Relaxed surfaces of CaTi2N3 (P-3m1)

Miller indices refer to the conventional cell with roughly a = 3.1 Å, c = 7.6 Å. A slab's termination, or an adsorbate's site, needn't be the most stable one. Unless it was free, the lattice is the bulk crystal's, which may come from another functional.

A (10-12) slab (4 Ca, 12 N and 8 Ti atoms), relaxed in RPBE:
24
Lattice="3.106 0 0 0 9.6325 0 0 0 22.0531" pbc="T T F"
N 1.553 4.672 7.536
Ca 0 6.707 7.464
N 1.553 1.781 7.778
Ti 0 3.369 7.814
N 1.553 8.55 7.76
Ti 0 0.284 7.957
N 0 3.29 9.762
N 0 0.318 9.933
Ti 1.553 1.82 9.949
Ca 1.553 5.177 9.887
N 0 6.972 9.984
Ti 1.553 8.394 9.969
Ti 0 0.355 12.084
N 1.553 1.777 12.069
Ti 0 6.93 12.105
N 1.553 8.431 12.12
Ca 0 3.572 12.166
N 1.553 5.459 12.291
Ti 1.553 8.465 14.096
Ti 1.553 5.38 14.239
N 0 0.199 14.294
N 0 6.968 14.275
N 0 4.077 14.517
Ca 1.553 2.042 14.589

A (10-12) slab with C added as an adsorbate (1 C, 8 Ca, 24 N and 16 Ti atoms), relaxed in RPBE with the first 24 atoms held:
49
Lattice="6.2119 0 0 0 9.6325 0 0 0 22.0531" pbc="T T F"
Ca 0 6.707 6.214
Ca 3.106 6.707 6.214
N 1.553 4.672 6.286
N 4.659 4.672 6.286
N 1.553 1.781 6.528
N 4.659 1.781 6.528
N 1.553 8.55 6.51
N 4.659 8.55 6.51
Ti 0 3.369 6.564
Ti 3.106 3.369 6.564
Ti 0 0.284 6.707
Ti 3.106 0.284 6.707
N 0 3.29 8.512
N 3.106 3.29 8.512
Ca 1.553 5.177 8.637
Ca 4.659 5.177 8.637
N 0 0.318 8.683
N 3.106 0.318 8.683
Ti 1.553 1.82 8.699
Ti 4.659 1.82 8.699
N 0 6.972 8.734
N 3.106 6.972 8.734
Ti 1.553 8.394 8.719
Ti 4.659 8.394 8.719
Ti 3.106 0.352 10.79
N 1.564 1.772 10.789
N 4.648 1.771 10.789
Ti 0 0.338 10.921
Ca 0 3.553 10.914
Ca 3.106 3.561 10.945
Ti 3.106 6.917 10.876
Ti 0 6.954 10.883
N 1.559 8.428 10.867
N 4.653 8.428 10.867
N 1.564 5.453 11.042
N 4.648 5.453 11.042
N 6.211 0.318 12.877
Ti 1.629 8.448 12.931
Ti 4.581 8.449 12.931
N 3.106 0.2 13.049
Ti 1.526 5.383 12.988
Ti 4.688 5.383 12.989
N 0 6.908 13.017
N 3.105 6.983 13.024
N 3.105 4.069 13.307
N 6.211 4.051 13.257
Ca 1.571 2.115 13.464
Ca 4.639 2.114 13.462
C 0 9.606 14.147
